Relaxed crystal structures

Pt2PbBi2Sb (Pm), relaxed in r2SCAN+rVV10:
{"group": "Pm", "cell": {"a": 5.583, "b": 4.032, "c": 6.789, "beta": 90.69}, "sites": [["Pt", "1a", 0, 0, 0], ["Pt", "1b", 0.4731, 0.5, 0.4829], ["Pb", "1a", 0.7797, 0, 0.6297], ["Bi", "1b", 0.2809, 0.5, 0.8516], ["Bi", "1b", 0.7062, 0.5, 0.1314], ["Sb", "1a", 0.197, 0, 0.3577]]}

PtPb2 (I4/mcm), relaxed in r2SCAN+rVV10:
{"group": "I4/mcm", "cell": {"a": 6.971, "c": 5.775}, "sites": [["Pt", "4a", 0, 0, 0.25], ["Pb", "8h", 0.1607, 0.6607, 0]]}

PtBiSb (Pca21), relaxed in r2SCAN+rVV10:
{"group": "Pca2_1", "cell": {"a": 6.609, "b": 6.606, "c": 6.612}, "sites": [["Pt", "4a", 0.0096, 0.2373, 0.997], ["Bi", "4a", 0.3709, 0.625, 0.3722], ["Sb", "4a", 0.625, 0.8784, 0.6268]]}

Pt2Bi3Sb (R-3), relaxed in r2SCAN+rVV10:
{"group": "R-3", "cell": {"a": 9.32, "c": 11.835}, "sites": [["Pt", "3a", 0, 0, 0], ["Pt", "9e", 0.5, 0, 0], ["Sb", "6c", 0, 0, 0.3771], ["Bi", "18f", 0.2525, 0.0075, 0.8745]]}
